Relaxed surfaces of CuMnAs (P4/nmm)

Miller indices refer to the conventional cell with roughly a = 3.8 Å, c = 6.3 Å. A slab's termination, or an adsorbate's site, needn't be the most stable one. Unless it was free, the lattice is the bulk crystal's, which may come from another functional.

A (111) slab with H added as an adsorbate (6 As, 6 Cu, 1 H and 6 Mn atoms, net moment 0.3 μB), relaxed in RPBE with the first 10 atoms held:
19
Lattice="5.3221 0 0 2.6611 6.975 0 0 0 20.3312" pbc="T T F"
As 5.322 0.001 5.838
Mn 2.661 0.442 6.267
Cu 4.014 4.966 6.473
Cu 6.63 4.966 6.473
Mn 5.322 2.355 6.749
As 2.661 2.907 6.812
As 5.322 5.987 8.443
Mn 2.661 6.509 8.518
Cu 3.919 3.929 8.916
Cu 6.725 3.929 8.916
Mn 2.661 1.376 9.358
As 5.322 1.883 9.368
As 2.661 5.025 10.89
Mn 5.322 5.504 11.091
Mn 5.322 0.47 11.52
Cu 1.306 2.958 11.477
Cu 4.016 2.958 11.477
As 2.661 0.914 12.012
H 5.322 3.846 12.168

A (111) slab with H added as an adsorbate (6 As, 6 Cu, 1 H and 6 Mn atoms, net moment 0.1 μB), relaxed in RPBE with the first 10 atoms held:
19
Lattice="5.3221 0 0 2.6611 6.975 0 0 0 20.3312" pbc="T T F"
As 5.322 0.001 5.838
Mn 2.661 0.442 6.267
Cu 4.014 4.966 6.473
Cu 6.63 4.966 6.473
Mn 5.322 2.355 6.749
As 2.661 2.907 6.812
As 5.322 5.987 8.443
Mn 2.661 6.509 8.518
Cu 3.919 3.929 8.916
Cu 6.725 3.929 8.916
Mn 2.661 1.371 9.32
As 5.322 1.869 9.318
As 2.661 5.007 10.994
Mn 5.322 5.541 11.044
Cu 1.305 2.981 11.453
Cu 4.017 2.981 11.453
Mn 5.322 0.535 11.557
As 2.661 0.883 11.923
H 5.322 2.447 12.387

A (111) slab (6 As, 6 Cu and 6 Mn atoms), relaxed in RPBE with the first 10 atoms held:
18
Lattice="5.3221 0 0 2.6611 6.975 0 0 0 20.3312" pbc="T T F"
As 5.322 0.001 5.838
Mn 2.661 0.442 6.267
Cu 4.014 4.966 6.473
Cu 6.63 4.966 6.473
Mn 5.322 2.355 6.749
As 2.661 2.907 6.812
As 5.322 5.987 8.443
Mn 2.661 6.509 8.518
Cu 3.919 3.929 8.916
Cu 6.725 3.929 8.916
Mn 2.661 1.353 9.311
As 5.322 1.869 9.39
As 2.661 4.955 11.025
Mn 5.322 5.511 11.081
Cu 1.306 2.895 11.359
Cu 4.016 2.895 11.359
Mn 5.322 0.444 11.566
As 2.661 0.891 11.991
